Relaxed structures from a DFT study of the intrinsic stacking fault on (111) in a random zinc-blende Ga0.5Al0.5Sb alloy

They can include metastable forms and reference structures, such as a clean host or a free molecule. Learned potentials proposed many of the starting structures, and made any amorphous part.

The alloy (36 Al, 36 Ga and 72 Sb atoms), relaxed in r2SCAN:
144
Lattice="13.0602 -7.5403 0 0 15.0807 0 -2.1767 1.2567 21.361" pbc="T T T"
Ga 6.531 -1.257 0.449
Al 8.699 2.511 0.45
Al 0.002 10.062 0.449
Al 4.365 10.06 0.448
Ga 8.705 -5.026 0.459
Al 10.876 -1.266 0.452
Ga 2.189 -1.248 0.451
Ga 0.003 2.505 0.455
Ga 4.351 2.505 0.452
Al 2.183 6.278 0.451
Ga 6.526 6.288 0.454
Al 10.88 6.289 0.461
Sb 2.19 -1.251 3.124
Sb 6.536 -1.259 3.125
Sb 10.87 -1.252 3.134
Sb -0.006 2.513 3.123
Sb 4.356 2.501 3.124
Sb 8.714 2.505 3.135
Sb 2.186 6.295 3.133
Sb 6.528 6.287 3.128
Sb 10.867 6.275 3.142
Sb 8.697 10.048 3.13
Sb -0.007 10.065 3.131
Sb 4.363 10.055 3.135
Ga 6.535 -3.768 4.019
Al 10.876 -3.77 4.022
Ga 4.366 -0.004 4.015
Ga 8.701 0 4.03
Al 2.176 3.771 4.015
Al 6.533 3.763 4.02
Ga 10.879 3.764 4.031
Al -0.007 7.546 4.025
Ga 4.363 7.548 4.019
Ga 8.697 7.542 4.022
Al 2.178 11.314 4.023
Al -0.004 15.074 4.018
Sb 6.544 -3.758 6.677
Sb 10.885 -3.775 6.696
Sb 4.362 0.01 6.677
Sb 8.711 0 6.688
Sb 2.157 3.776 6.687
Sb 6.529 3.763 6.69
Sb 10.891 3.756 6.686
Sb -0.011 7.534 6.696
Sb 4.355 7.545 6.675
Sb 8.713 7.542 6.682
Sb 2.169 11.32 6.692
Sb -0.008 15.073 6.69
Al 4.358 -2.508 7.571
Ga 8.718 -2.508 7.568
Al 2.172 1.257 7.572
Ga 6.539 1.253 7.57
Ga 10.883 1.25 7.58
Ga -0.013 5.03 7.584
Al 4.344 5.027 7.57
Al 8.716 5.02 7.576
Al 2.171 8.798 7.578
Al 6.534 8.806 7.568
Ga 10.884 8.793 7.574
Ga -0.011 12.563 7.575
Sb 8.723 -2.508 10.226
Sb 2.181 1.249 10.241
Sb 6.541 1.263 10.231
Sb 10.888 1.256 10.241
Sb -0.002 5.034 10.242
Sb 4.343 5.037 10.239
Sb 8.716 5.022 10.249
Sb 6.522 8.805 10.242
Sb 10.882 8.781 10.233
Sb -0.007 12.555 10.232
Sb 4.36 12.559 10.243
Sb 2.179 8.796 10.251
Al 8.709 -5.023 11.124
Al 6.543 -1.257 11.125
Ga 10.885 -1.25 11.123
Al -0.001 2.51 11.128
Al 4.354 2.519 11.124
Ga 8.717 2.509 11.124
Ga 2.169 6.286 11.129
Al 6.528 6.286 11.131
Ga 10.89 6.275 11.124
Ga 0.002 10.051 11.122
Ga 4.347 10.054 11.137
Al 2.172 13.811 11.13
Sb 8.704 -5.01 13.797
Sb 6.534 -1.255 13.797
Sb 10.875 -1.258 13.787
Sb -0.005 2.512 13.804
Sb 4.341 2.513 13.794
Sb 8.706 2.503 13.786
Sb 2.172 6.268 13.785
Sb 6.532 6.286 13.798
Sb 10.892 6.295 13.784
Sb 0.012 10.057 13.781
Sb 4.353 10.066 13.795
Sb 2.166 13.819 13.801
Ga 6.527 -3.76 14.68
Ga 10.881 -3.765 14.676
Ga 0.002 0 14.686
Al 4.348 -0.003 14.69
Ga 8.705 -0.005 14.677
Ga 2.17 3.764 14.684
Al 6.523 3.764 14.684
Al 10.892 3.773 14.669
Al 0.001 7.539 14.674
Al 4.345 7.539 14.68
Al 8.711 7.551 14.681
Ga 2.177 11.313 14.683
Sb 10.884 -3.765 17.335
Sb 0.013 -0.004 17.345
Sb 8.7 0.011 17.338
Sb 2.185 3.758 17.345
Sb 10.896 3.781 17.342
Sb 0.01 7.544 17.346
Sb 8.705 7.545 17.349
Sb 2.182 11.308 17.346
Sb 6.517 11.316 17.338
Sb 4.352 -0.004 17.358
Sb 6.522 3.765 17.354
Sb 4.343 7.529 17.351
Al 10.892 -6.281 18.24
Ga 4.351 -2.511 18.239
Al 8.699 -2.51 18.232
Ga 2.183 1.251 18.24
Ga 6.521 1.254 18.237
Al 10.888 1.264 18.235
Al 0.007 5.023 18.238
Ga 4.346 5.019 18.244
Al 8.707 5.026 18.24
Ga 2.182 8.799 18.238
Al 6.517 8.8 18.242
Ga 0.014 12.571 18.234
Sb 10.893 -6.282 20.925
Sb 4.368 -2.506 20.913
Sb 8.709 -2.531 20.919
Sb 2.183 1.256 20.916
Sb 6.521 1.251 20.909
Sb 10.883 1.255 20.915
Sb -0.001 5.012 20.923
Sb 4.339 5.033 20.918
Sb 8.701 5.031 20.918
Sb 2.183 8.797 20.91
Sb 6.52 8.804 20.926
Sb 0.007 12.581 20.909

The alloy (36 Al, 36 Ga and 72 Sb atoms), relaxed in r2SCAN:
144
Lattice="13.0602 -7.5403 0 0 15.0807 0 0 -2.5135 21.3609" pbc="T T T"
Ga 2.183 -1.267 0.444
Ga 6.527 -1.263 0.442
Al 4.36 2.508 0.449
Al 2.176 6.29 0.447
Ga 4.363 10.066 0.447
Ga 8.705 -5.023 0.464
Al 13.053 -5.035 0.455
Al 10.878 -1.26 0.456
Ga 8.701 2.517 0.455
Al 13.056 2.517 0.457
Al 6.541 6.291 0.451
Ga 10.884 6.284 0.465
Sb 8.712 -5.027 3.135
Sb 13.048 -5.024 3.136
Sb 2.173 -1.259 3.116
Sb 6.533 -1.268 3.117
Sb 10.893 -1.265 3.139
Sb 4.363 2.523 3.131
Sb 8.704 2.517 3.129
Sb 13.046 2.504 3.139
Sb 2.17 6.294 3.13
Sb 6.538 6.284 3.136
Sb 10.874 6.277 3.133
Sb 4.366 10.061 3.122
Al 13.055 -7.543 4.02
Ga 6.54 -3.771 4.015
Ga 10.88 -3.77 4.034
Al 4.353 -0.002 4.012
Al 8.709 -0.008 4.019
Ga 13.058 -0.005 4.033
Al 2.17 3.775 4.024
Ga 6.539 3.776 4.019
Ga 10.875 3.769 4.022
Al 4.354 7.546 4.022
Ga 8.71 7.541 4.02
Al 2.173 11.305 4.017
Sb 6.538 -3.76 6.678
Sb 10.888 -3.769 6.69
Sb 0.003 -0.005 6.695
Sb 4.334 0.005 6.685
Sb 8.705 -0.008 6.69
Sb 2.166 3.764 6.696
Sb 6.531 3.774 6.676
Sb 10.89 3.77 6.682
Sb 0.008 7.526 6.688
Sb 4.345 7.55 6.691
Sb 8.72 7.552 6.678
Sb 2.169 11.303 6.689
Ga 10.895 -6.278 7.567
Al 4.348 -2.512 7.573
Ga 8.715 -2.517 7.571
Al 10.892 1.25 7.576
Ga 2.164 1.26 7.584
Al 6.52 1.257 7.57
Ga 0 5.021 7.581
Al 4.348 5.029 7.577
Al 8.711 5.036 7.568
Ga 2.166 8.794 7.575
Al 6.535 8.803 7.57
Ga 0 12.564 7.573
Sb 10.898 -6.275 10.225
Sb 4.356 -2.517 10.241
Sb 8.715 -2.504 10.232
Sb 2.173 1.267 10.241
Sb 6.518 1.269 10.239
Sb 10.89 1.255 10.249
Sb 0.003 5.029 10.241
Sb 8.697 5.038 10.242
Sb 13.057 5.015 10.233
Sb 2.168 8.789 10.233
Sb 6.535 8.792 10.243
Sb 4.354 5.03 10.251
Al 8.719 -5.024 11.124
Al 2.174 -1.258 11.128
Ga 10.892 -1.259 11.124
Al 6.529 -1.248 11.126
Ga 0.001 2.521 11.124
Ga 4.344 2.519 11.129
Al 8.703 2.518 11.131
Ga 2.177 6.283 11.122
Ga 6.523 6.286 11.137
Al 10.884 6.29 11.124
Ga 0.005 10.047 11.123
Al 4.348 10.043 11.13
Sb 8.712 -5.028 13.796
Sb 13.053 -5.033 13.787
Sb 2.173 -1.262 13.804
Sb 6.519 -1.262 13.795
Sb 10.886 -1.27 13.785
Sb 4.351 2.495 13.786
Sb 8.709 2.512 13.798
Sb 2.189 6.284 13.781
Sb 6.531 6.292 13.794
Sb 10.882 6.296 13.797
Sb 4.346 10.046 13.802
Sb 0.01 10.061 13.783
Al 6.527 -3.777 14.692
Ga 10.882 -3.777 14.677
Ga -0.001 0.001 14.677
Ga 4.348 -0.009 14.684
Al 8.702 -0.01 14.683
Al 2.18 3.766 14.672
Al 6.524 3.767 14.682
Al 10.889 3.777 14.678
Al 0.009 7.541 14.671
Ga 4.355 7.54 14.682
Ga 8.705 7.547 14.679
Ga 2.18 11.307 14.685
Sb 10.875 -3.756 17.338
Sb -0.001 0.004 17.336
Sb 4.363 -0.012 17.344
Sb 2.187 3.777 17.343
Sb 10.882 3.772 17.346
Sb 4.358 7.54 17.345
Sb 8.691 7.546 17.337
Sb 0.011 7.554 17.345
Sb 2.189 11.305 17.344
Sb 6.532 -3.774 17.362
Sb 8.703 -0.006 17.353
Sb 6.52 3.763 17.355
Al 10.872 -6.278 18.228
Ga 4.359 -2.522 18.237
Ga 8.698 -2.512 18.247
Ga 6.529 1.248 18.237
Al 2.184 1.257 18.232
Al 10.882 1.258 18.248
Al 0.003 5.036 18.232
Ga 4.356 5.034 18.24
Al 8.701 5.031 18.243
Ga 2.192 8.799 18.237
Ga 6.525 8.797 18.241
Al 0.005 12.564 18.238
Sb 10.871 -6.289 20.914
Sb 4.351 -2.526 20.91
Sb 8.698 -2.508 20.92
Sb 13.053 -2.511 20.912
Sb 2.176 1.253 20.914
Sb 6.537 1.256 20.91
Sb 10.873 1.264 20.929
Sb 4.357 5.042 20.912
Sb 8.722 5.039 20.927
Sb 2.185 8.796 20.912
Sb 6.537 8.795 20.916
Sb 0.003 12.551 20.923

The alloy (36 Al, 36 Ga and 72 Sb atoms), relaxed in r2SCAN:
144
Lattice="13.0602 -7.5403 0 0 15.0807 0 2.1767 1.2567 21.3609" pbc="T T T"
Ga 6.539 -1.246 0.443
Ga 4.357 2.503 0.446
Al 6.535 6.28 0.446
Al 4.352 10.061 0.439
Al 2.173 13.825 0.449
Ga 13.059 -5.027 0.463
Ga 10.881 -1.257 0.464
Ga 8.701 2.506 0.451
Al 13.057 2.512 0.455
Al 2.17 6.276 0.45
Ga 10.883 6.29 0.467
Al 8.719 10.062 0.456
Sb 13.051 -5.033 3.133
Sb 6.542 -1.25 3.119
Sb 10.889 -1.258 3.135
Sb 4.349 2.511 3.117
Sb 8.708 2.502 3.123
Sb 13.073 2.506 3.139
Sb 2.166 6.288 3.134
Sb 6.538 6.294 3.13
Sb 10.883 6.289 3.137
Sb 4.345 10.064 3.125
Sb 8.715 10.056 3.14
Sb 2.162 13.813 3.134
Ga 10.889 -3.769 4.023
Al 4.349 -0.006 4.015
Ga 8.716 -0.003 4.016
Ga 13.058 0 4.032
Al 2.172 3.769 4.02
Al 6.528 3.77 4.014
Al 10.888 3.762 4.02
Al 4.347 7.547 4.025
Ga 8.714 7.548 4.019
Ga 13.055 7.541 4.023
Ga 2.176 11.306 4.033
Al 6.529 11.316 4.02
Sb 10.897 -3.759 6.68
Sb 4.345 -0.008 6.687
Sb 8.715 0.01 6.677
Sb 13.065 0.001 6.689
Sb 2.179 3.765 6.694
Sb 6.51 3.776 6.686
Sb 10.883 3.762 6.69
Sb 4.343 7.536 6.696
Sb 8.708 7.545 6.676
Sb 13.069 7.541 6.683
Sb 2.186 11.296 6.688
Sb 6.521 11.321 6.691
Al 8.71 -2.508 7.57
Ga 13.072 -2.509 7.568
Ga 2.178 1.253 7.574
Al 6.524 1.258 7.571
Ga 10.892 1.252 7.57
Ga 4.34 5.031 7.584
Al 8.697 5.027 7.57
Al 13.069 5.02 7.576
Ga 2.176 8.791 7.581
Al 6.524 8.799 7.579
Al 10.888 8.805 7.567
Ga 4.343 12.564 7.576
Sb 8.709 -2.522 10.242
Sb 13.073 -2.508 10.226
Sb 2.172 1.241 10.233
Sb 6.53 1.25 10.24
Sb 10.89 1.262 10.231
Sb 4.348 5.035 10.242
Sb 8.693 5.036 10.239
Sb 13.065 5.021 10.248
Sb 2.178 8.796 10.242
Sb 10.871 8.804 10.241
Sb 4.343 12.556 10.233
Sb 6.529 8.797 10.252
Al 13.059 -5.023 11.124
Al 6.524 -1.269 11.131
Al 10.893 -1.257 11.124
Al 4.35 2.51 11.127
Al 8.705 2.519 11.124
Ga 13.067 2.508 11.123
Ga 2.176 6.29 11.124
Ga 6.52 6.287 11.129
Al 10.879 6.285 11.131
Ga 4.353 10.051 11.123
Ga 8.699 10.054 11.137
Ga 2.181 13.815 11.124
Sb 13.061 -5.011 13.796
Sb 6.524 -1.26 13.802
Sb 10.89 -1.256 13.795
Sb 4.352 2.513 13.803
Sb 8.699 2.513 13.794
Sb 13.064 2.503 13.784
Sb 2.172 6.282 13.787
Sb 6.529 6.269 13.786
Sb 10.889 6.285 13.798
Sb 4.369 10.057 13.782
Sb 8.711 10.066 13.795
Sb 2.19 13.834 13.783
Ga 10.884 -3.76 14.682
Ga 4.358 0.002 14.687
Al 8.706 -0.002 14.691
Ga 13.06 -0.005 14.674
Ga 2.177 3.775 14.675
Ga 6.527 3.764 14.683
Al 10.881 3.763 14.685
Al 4.357 7.539 14.674
Al 8.703 7.539 14.682
Al 13.068 7.55 14.678
Al 2.187 11.313 14.67
Ga 6.534 11.313 14.681
Sb 10.87 -3.765 17.342
Sb 4.364 -0.001 17.345
Sb 13.053 0.013 17.335
Sb 2.175 3.777 17.334
Sb 6.538 3.76 17.343
Sb 4.36 7.544 17.345
Sb 13.06 7.54 17.346
Sb 2.184 11.32 17.343
Sb 6.534 11.307 17.342
Sb 8.708 -0.002 17.36
Sb 10.88 3.763 17.357
Sb 8.697 7.527 17.353
Ga 8.7 -2.51 18.237
Al 13.054 -2.504 18.233
Al 2.177 1.261 18.239
Ga 6.538 1.253 18.238
Ga 10.879 1.254 18.245
Al 4.359 5.023 18.238
Ga 8.703 5.012 18.241
Al 2.176 8.803 18.238
Ga 6.532 8.798 18.235
Al 10.877 8.796 18.241
Ga 4.364 12.568 18.225
Al 13.059 5.027 18.252
Sb 8.713 -2.502 20.91
Sb 13.075 -2.502 20.921
Sb 2.166 1.265 20.924
Sb 6.538 1.257 20.913
Sb 10.893 1.255 20.919
Sb 4.355 5.008 20.923
Sb 8.704 5.012 20.914
Sb 13.049 5.035 20.934
Sb 2.163 8.792 20.92
Sb 6.528 8.795 20.906
Sb 10.894 8.799 20.923
Sb 4.347 12.569 20.898

The alloy (36 Al, 36 Ga and 72 Sb atoms), relaxed in r2SCAN:
144
Lattice="13.0602 -7.5403 0 0 15.0807 0 0 -2.5135 21.3611" pbc="T T T"
Ga 10.881 -6.277 0.443
Ga 4.362 -2.508 0.425
Ga 8.696 -2.517 0.431
Al 13.051 -2.519 0.442
Ga 2.179 1.253 0.429
Ga 6.531 1.253 0.423
Al 10.88 1.259 0.444
Al 4.359 5.018 0.431
Ga 8.707 5.026 0.44
Al 2.179 8.798 0.428
Al 6.535 8.798 0.439
Al 0.001 12.578 0.437
Sb 10.879 -6.273 3.114
Sb 4.363 -2.524 3.102
Sb 8.705 -2.516 3.106
Sb 13.047 -2.51 3.123
Sb 2.173 1.255 3.099
Sb 6.535 1.266 3.099
Sb 10.893 1.262 3.126
Sb 4.363 5.023 3.114
Sb 8.711 5.033 3.114
Sb 13.053 5.024 3.118
Sb 2.171 8.783 3.112
Sb 6.536 8.801 3.122
Al 13.056 -7.539 4.011
Ga 6.542 -3.769 4.007
Ga 10.873 -3.767 4.013
Al 4.355 0.001 3.996
Al 8.71 0.001 4.01
Ga 13.059 -0.003 4.02
Al 2.174 3.768 4.011
Ga 6.54 3.773 3.999
Ga 10.882 3.773 4.015
Al 4.356 7.538 4.018
Ga 8.713 7.548 4.005
Al 2.174 11.3 4.009
Sb 6.539 -3.759 6.681
Sb 10.885 -3.768 6.687
Sb 0.001 -0.001 6.698
Sb 4.332 0.008 6.682
Sb 8.706 -0.01 6.692
Sb 2.164 3.759 6.696
Sb 6.532 3.773 6.67
Sb 10.894 3.772 6.687
Sb 0.01 7.525 6.688
Sb 4.343 7.546 6.697
Sb 8.721 7.553 6.677
Sb 2.166 11.299 6.692
Ga 10.893 -6.275 7.574
Al 4.346 -2.511 7.572
Ga 8.715 -2.518 7.58
Ga 13.058 -2.521 7.584
Al 10.893 1.249 7.579
Ga 2.164 1.258 7.593
Al 6.519 1.256 7.571
Al 4.347 5.022 7.581
Al 8.71 5.036 7.568
Ga 2.165 8.792 7.586
Al 6.534 8.802 7.572
Ga 0.001 12.566 7.582
Sb 10.897 -6.276 10.231
Sb 4.355 -2.519 10.241
Sb 8.716 -2.506 10.239
Sb 2.173 1.265 10.249
Sb 6.518 1.268 10.24
Sb 0.003 5.027 10.244
Sb 8.696 5.035 10.242
Sb 13.057 5.013 10.24
Sb 2.168 8.785 10.24
Sb 6.535 8.789 10.245
Sb 10.891 1.252 10.252
Sb 4.354 5.026 10.254
Al 8.717 -5.026 11.13
Al 2.175 -1.26 11.133
Ga 10.893 -1.26 11.129
Al 6.528 -1.249 11.127
Ga 0 2.522 11.128
Ga 4.345 2.517 11.134
Al 8.703 2.516 11.133
Ga 2.178 6.28 11.127
Ga 6.523 6.285 11.139
Al 10.882 6.289 11.126
Ga 0.005 10.046 11.128
Al 4.349 10.043 11.133
Sb 8.711 -5.025 13.802
Sb 13.052 -5.026 13.79
Sb 2.173 -1.256 13.807
Sb 6.519 -1.256 13.796
Sb 10.887 -1.266 13.79
Sb 4.352 2.5 13.791
Sb 8.711 2.516 13.801
Sb 2.189 6.287 13.786
Sb 6.531 6.296 13.797
Sb 10.881 6.301 13.799
Sb 0.011 10.066 13.788
Sb 4.345 10.051 13.804
Ga 13.058 -7.534 14.677
Al 6.525 -3.772 14.693
Ga 10.881 -3.775 14.681
Ga 4.349 -0.006 14.689
Al 8.702 -0.007 14.685
Al 2.179 3.769 14.677
Al 6.525 3.769 14.685
Al 10.89 3.781 14.681
Al 0.01 7.545 14.676
Ga 4.355 7.543 14.684
Ga 8.703 7.55 14.685
Ga 2.18 11.313 14.69
Sb 13.057 -7.534 17.335
Sb 10.875 -3.76 17.343
Sb 4.364 -0.013 17.349
Sb 2.186 3.772 17.348
Sb 10.885 3.77 17.349
Sb 4.357 7.536 17.347
Sb 8.689 7.541 17.344
Sb 2.188 11.306 17.349
Sb 6.529 -3.774 17.363
Sb 8.703 -0.012 17.357
Sb 6.521 3.756 17.358
Sb 0.013 7.55 17.35
Al 10.87 -6.281 18.229
Ga 4.359 -2.52 18.24
Ga 8.697 -2.519 18.245
Ga 6.532 1.243 18.24
Al 2.183 1.252 18.233
Al 10.882 1.255 18.243
Al 0.003 5.032 18.233
Ga 4.357 5.028 18.235
Al 8.701 5.023 18.242
Ga 2.193 8.799 18.234
Ga 6.522 8.8 18.237
Al 0.005 12.572 18.235
Sb 10.868 -6.286 20.904
Sb 4.353 -2.512 20.9
Sb 8.702 -2.522 20.904
Sb 13.056 -2.514 20.901
Sb 2.174 1.247 20.904
Sb 6.543 1.249 20.899
Sb 10.88 1.263 20.911
Sb 4.358 5.024 20.893
Sb 8.717 5.024 20.913
Sb 13.058 5.044 20.907
Sb 2.187 8.807 20.895
Sb 6.529 8.801 20.896

The alloy (36 Al, 36 Ga and 72 Sb atoms), relaxed in r2SCAN:
144
Lattice="13.0602 -7.5403 0 0 15.0807 0 2.1767 1.2567 21.3613" pbc="T T T"
Ga 8.699 -2.512 0.432
Al 13.052 -2.519 0.443
Ga 6.532 1.247 0.426
Ga 2.176 1.252 0.435
Al 10.877 1.255 0.442
Al 4.354 5.018 0.426
Ga 8.707 5.027 0.433
Al 13.067 5.04 0.441
Al 2.177 8.802 0.431
Al 6.534 8.795 0.434
Ga 10.884 8.801 0.446
Ga 4.356 12.572 0.419
Sb 8.711 -2.51 3.108
Sb 13.053 -2.504 3.125
Sb 6.541 1.246 3.102
Sb 2.17 1.255 3.106
Sb 10.885 1.252 3.124
Sb 4.349 5.025 3.108
Sb 8.713 5.036 3.105
Sb 13.073 5.033 3.123
Sb 2.165 8.801 3.118
Sb 6.536 8.791 3.116
Sb 10.889 8.804 3.117
Sb 4.347 12.554 3.095
Ga 10.883 -3.762 4.008
Al 4.35 -0.012 3.998
Ga 8.716 -0.005 4.008
Ga 13.056 0.004 4.024
Al 2.17 3.769 4.015
Al 6.532 3.771 4.001
Al 10.89 3.773 4.014
Al 4.349 7.54 4.017
Ga 8.716 7.545 3.999
Ga 13.063 7.544 4.011
Ga 2.18 11.308 4.013
Al 6.53 11.31 4.006
Sb 10.894 -3.756 6.678
Sb 4.342 -0.012 6.685
Sb 8.714 0.01 6.682
Sb 13.065 0.002 6.694
Sb 2.178 3.765 6.701
Sb 6.51 3.778 6.685
Sb 10.885 3.763 6.695
Sb 4.34 7.53 6.7
Sb 8.709 7.545 6.671
Sb 13.072 7.543 6.684
Sb 2.189 11.295 6.684
Sb 6.519 11.319 6.69
Al 8.708 -2.508 7.574
Ga 13.069 -2.508 7.574
Ga 2.179 1.253 7.583
Al 6.521 1.258 7.57
Ga 10.891 1.253 7.578
Ga 4.34 5.028 7.594
Al 8.697 5.028 7.573
Al 13.073 5.021 7.578
Ga 2.176 8.792 7.587
Al 6.524 8.797 7.578
Al 10.888 8.806 7.567
Ga 4.342 12.563 7.583
Sb 8.71 -2.522 10.246
Sb 13.073 -2.507 10.231
Sb 2.174 1.242 10.241
Sb 6.531 1.251 10.24
Sb 10.892 1.264 10.238
Sb 4.35 5.036 10.249
Sb 8.694 5.039 10.241
Sb 2.18 8.798 10.247
Sb 10.873 8.805 10.241
Sb 4.345 12.556 10.238
Sb 13.069 5.023 10.252
Sb 6.531 8.797 10.253
Al 13.059 -5.023 11.127
Al 6.524 -1.267 11.133
Al 10.893 -1.256 11.129
Al 4.352 2.51 11.133
Al 8.704 2.521 11.126
Ga 13.069 2.51 11.129
Ga 2.176 6.291 11.127
Ga 6.522 6.288 11.133
Al 10.88 6.287 11.132
Ga 4.355 10.051 11.128
Ga 8.699 10.054 11.14
Ga 2.182 13.815 11.129
Sb 13.056 -5.013 13.799
Sb 6.519 -1.263 13.804
Sb 10.885 -1.258 13.801
Sb 4.348 2.511 13.808
Sb 8.694 2.511 13.796
Sb 13.061 2.5 13.79
Sb 2.166 6.281 13.79
Sb 6.526 6.267 13.79
Sb 10.885 6.283 13.801
Sb 4.365 10.054 13.786
Sb 8.706 10.062 13.797
Sb 2.186 13.832 13.788
Ga 10.879 -3.763 14.685
Ga 4.355 0 14.691
Al 8.7 -0.004 14.693
Ga 13.056 -0.007 14.682
Ga 2.173 3.774 14.677
Ga 6.525 3.762 14.688
Al 10.877 3.761 14.685
Al 4.354 7.536 14.677
Al 8.7 7.537 14.686
Al 13.065 7.548 14.681
Al 2.185 11.312 14.676
Ga 6.532 11.312 14.685
Sb 10.868 -3.765 17.344
Sb 4.367 -0.001 17.35
Sb 13.054 0.013 17.343
Sb 2.175 3.78 17.335
Sb 6.543 3.761 17.348
Sb 4.364 7.546 17.348
Sb 13.064 7.543 17.35
Sb 2.191 11.324 17.35
Sb 6.537 11.309 17.346
Sb 8.706 -0.001 17.362
Sb 10.882 3.763 17.357
Sb 8.7 7.53 17.359
Ga 8.701 -2.508 18.239
Al 13.048 -2.508 18.231
Al 2.183 1.265 18.235
Ga 6.537 1.254 18.241
Ga 10.875 1.254 18.241
Al 4.361 5.024 18.233
Ga 8.709 5.015 18.241
Al 13.062 5.028 18.246
Al 2.182 8.805 18.234
Ga 6.535 8.801 18.234
Al 10.88 8.797 18.24
Ga 4.371 12.571 18.231
Sb 8.707 -2.508 20.899
Sb 13.045 -2.517 20.907
Sb 10.878 1.248 20.9
Sb 2.175 1.273 20.908
Sb 6.528 1.26 20.902
Sb 4.348 5.014 20.904
Sb 8.718 5.016 20.9
Sb 13.06 5.033 20.914
Sb 2.173 8.796 20.903
Sb 6.531 8.795 20.892
Sb 10.896 8.795 20.91
Sb 4.361 12.576 20.891

The alloy (36 Al, 36 Ga and 72 Sb atoms), relaxed in r2SCAN:
144
Lattice="13.0602 -7.5403 0 0 15.0807 0 -2.1767 1.2567 21.361" pbc="T T T"
Ga 10.881 -6.282 0.438
Ga 4.362 -2.504 0.427
Ga 8.694 -2.512 0.432
Ga 6.531 1.247 0.425
Ga 2.184 1.251 0.44
Al 10.873 1.259 0.442
Al -0.007 5.019 0.435
Al 4.358 5.021 0.432
Ga 8.71 5.026 0.438
Al 2.183 8.8 0.429
Al 6.534 8.797 0.44
Al 0.003 12.576 0.435
Sb 4.361 -2.511 3.104
Sb 8.697 -2.504 3.107
Sb 2.19 1.247 3.111
Sb 6.532 1.252 3.102
Sb 10.869 1.259 3.123
Sb -0.006 5.024 3.113
Sb 4.36 5.039 3.115
Sb 8.716 5.033 3.112
Sb 2.185 8.792 3.114
Sb 6.533 8.803 3.125
Sb 10.876 8.795 3.108
Sb -0.005 12.553 3.115
Ga 6.534 -3.76 4.005
Al 10.873 -3.77 4.011
Ga 4.37 -0.005 4.001
Ga 8.696 0 4.012
Al 2.179 3.772 4.008
Al 6.536 3.77 4.009
Ga 10.879 3.768 4.014
Al -0.004 7.541 4.016
Ga 4.362 7.547 4.013
Ga 8.709 7.542 4.008
Al 2.182 11.308 4.012
Al -0.003 15.071 4.005
Sb 6.542 -3.756 6.677
Sb 10.881 -3.773 6.698
Sb 4.364 0.01 6.677
Sb 8.708 0.001 6.686
Sb 2.154 3.777 6.69
Sb 6.533 3.76 6.692
Sb 10.893 3.757 6.684
Sb -0.014 7.532 6.7
Sb 4.353 7.544 6.68
Sb 8.719 7.541 6.682
Sb 2.169 11.318 6.694
Sb -0.012 15.072 6.69
Al 4.357 -2.507 7.574
Ga 8.714 -2.505 7.575
Al 2.171 1.256 7.571
Ga 6.538 1.252 7.578
Ga 10.88 1.252 7.583
Ga -0.017 5.029 7.593
Al 4.345 5.024 7.573
Al 8.718 5.02 7.58
Al 2.169 8.796 7.583
Al 6.536 8.806 7.566
Ga 10.883 8.796 7.583
Ga -0.011 12.563 7.581
Sb 8.72 -2.506 10.231
Sb 2.179 1.25 10.24
Sb 6.539 1.264 10.238
Sb 10.886 1.257 10.244
Sb -0.005 5.035 10.249
Sb 4.342 5.038 10.242
Sb 6.52 8.806 10.241
Sb 10.88 8.783 10.24
Sb -0.009 12.555 10.237
Sb 4.357 12.56 10.246
Sb 8.714 5.023 10.252
Sb 2.177 8.797 10.256
Al 8.706 -5.022 11.127
Al 6.541 -1.256 11.13
Ga 10.884 -1.249 11.128
Al -0.001 2.51 11.132
Al 4.351 2.52 11.127
Ga 8.716 2.51 11.128
Ga 2.169 6.286 11.133
Al 6.527 6.287 11.133
Ga 10.89 6.275 11.128
Ga 0 10.05 11.127
Ga 4.347 10.054 11.14
Al 2.171 13.812 11.133
Sb 8.706 -5.012 13.8
Sb 6.536 -1.257 13.802
Sb 10.878 -1.259 13.79
Sb -0.001 2.511 13.807
Sb 4.344 2.51 13.797
Sb 8.712 2.501 13.789
Sb 2.177 6.267 13.79
Sb 6.536 6.283 13.801
Sb 10.897 6.292 13.787
Sb 0.014 10.054 13.786
Sb 4.357 10.062 13.798
Sb 2.169 13.817 13.804
Ga 6.528 -3.763 14.685
Ga 10.883 -3.766 14.678
Ga 0.004 0 14.69
Al 4.349 -0.004 14.693
Ga 8.706 -0.007 14.682
Ga 2.174 3.762 14.689
Al 6.527 3.761 14.684
Al 10.895 3.772 14.676
Al 0.004 7.537 14.677
Al 4.35 7.537 14.685
Al 8.715 7.549 14.681
Ga 2.18 11.311 14.684
Sb 10.879 -3.76 17.336
Sb 0.01 -0.001 17.349
Sb 8.697 0.014 17.342
Sb 2.186 3.761 17.349
Sb 10.895 3.784 17.35
Sb 0.007 7.546 17.35
Sb 8.706 7.544 17.349
Sb 2.179 11.309 17.347
Sb 6.509 11.315 17.344
Sb 4.349 -0.001 17.363
Sb 6.524 3.763 17.355
Sb 4.342 7.528 17.358
Al 10.888 -6.275 18.237
Ga 4.344 -2.508 18.239
Al 8.691 -2.507 18.229
Ga 2.18 1.254 18.239
Ga 6.518 1.254 18.241
Al 10.885 1.266 18.235
Al 0.006 5.024 18.234
Ga 4.353 5.015 18.243
Al 8.704 5.028 18.242
Ga 2.179 8.801 18.233
Al 6.522 8.796 18.24
Ga 0.015 12.572 18.234
Sb 10.886 -6.267 20.909
Sb 4.352 -2.51 20.899
Sb 8.689 -2.517 20.904
Sb 6.524 1.248 20.899
Sb 2.176 1.259 20.9
Sb 10.879 1.258 20.903
Sb 0 5.013 20.905
Sb 4.366 5.017 20.903
Sb 8.704 5.033 20.908
Sb 2.182 8.794 20.892
Sb 6.539 8.793 20.91
Sb 0.012 12.577 20.894
